Relaxed surfaces of Ag2CdGeSe4 (I-4)

Miller indices refer to the conventional cell with roughly a = 6.1 Å, c = 11.2 Å. A slab's termination, or an adsorbate's site, needn't be the most stable one. Unless it was free, the lattice is the bulk crystal's, which may come from another functional.

A (110) slab (12 Ag, 6 Cd, 6 Ge and 24 Se atoms), relaxed in r2SCAN+rVV10:
48
Lattice="8.5268 0 0 0 11.4514 0 0 0 27.1902" pbc="T T F"
Se 8.495 4.572 7.273
Se 4.688 10.202 7.344
Ag 3.164 8.467 8.156
Cd 1.307 2.811 8.332
Se 6.789 7.453 8.892
Se 6.054 1.707 9.109
Ge 8.466 5.854 9.242
Ge 4.416 11.425 9.256
Se 2.098 0.767 9.49
Se 2.193 6.691 9.543
Ag 5 6.062 10.009
Ag 7.816 0.187 10.079
Se 8.456 4.461 11.237
Ag 1.912 2.74 11.251
Ag 6.297 8.353 11.278
Cd 2.354 8.622 11.352
Se 4.447 10.229 11.353
Cd 6.398 2.8 11.503
Se 4.159 4.264 11.63
Se 0.006 9.877 11.767
Ag 0.093 5.816 13.523
Se 6.176 6.997 13.531
Se 1.902 1.425 13.569
Ge 4.2 5.645 13.573
Se 2.361 7.151 13.621
Ge 0.063 11.371 13.617
Ag 4.17 0.09 13.667
Se 6.614 1.271 13.66
Se 4.257 4.151 15.424
Se 0.104 9.989 15.56
Cd 6.392 8.526 15.687
Cd 1.909 2.896 15.838
Se 8.343 4.503 15.837
Ag 6.493 2.628 15.912
Ag 2.352 8.466 15.939
Se 4.334 10.187 15.954
Ag 4.974 5.912 17.112
Ag 7.79 0.336 17.181
Se 2.071 0.965 17.647
Se 2.165 6.493 17.701
Ge 4.324 0.128 17.948
Ge 8.374 5.699 17.934
Se 6.736 7.433 18.082
Se 6.001 1.727 18.298
Cd 2.956 8.537 18.858
Ag 1.099 2.741 19.034
Se 8.103 4.476 19.846
Se 4.295 10.298 19.917

A (102) slab (10 Ag, 5 Cd, 5 Ge and 20 Se atoms), relaxed in r2SCAN+rVV10 with the first 8 atoms held:
40
Lattice="6.0293 0 0 0 16.6297 0 0 0 23.0009" pbc="T T F"
Se 4.39 14.354 11.352
Se 4.632 2.022 11.467
Ge 0 3.943 11.493
Se 4.654 5.88 11.503
Ag 0 8.1 11.493
Ag 0 12.258 11.493
Cd 0 16.415 11.493
Se 4.412 10.145 11.649
Se 4.335 2.008 6.67
Se 4.636 6.25 7.233
Se 4.623 10.032 7.326
Se 4.183 14.495 7.411
Ag 5.593 0.098 7.882
Cd 5.614 3.785 7.851
Ag 5.426 12.369 8.027
Ge 5.657 8.107 8.062
Ag 3.532 1.848 9.088
Se 1.542 8.08 9.324
Ag 3.081 5.808 9.384
Cd 2.995 10.382 9.434
Se 1.576 12.538 9.392
Ge 2.97 14.497 9.371
Se 1.675 16.483 9.451
Se 1.466 3.765 9.619
Se 1.243 3.938 13.515
Se 1.656 8.085 13.505
Se 1.809 12.141 13.464
Ag 3.031 2.042 13.588
Ge 2.976 10.031 13.571
Cd 3.196 5.824 13.806
Ag 3.36 14.347 13.77
Se 1.328 16.224 13.792
Cd 5.703 12.001 14.86
Ag 5.624 7.65 15.022
Ge 5.39 16.086 15.009
Ag 5.185 3.571 15.148
Se 4.264 9.984 15.527
Se 4.259 1.263 15.798
Se 4.681 14.13 16.035
Se 4.322 5.765 16.081
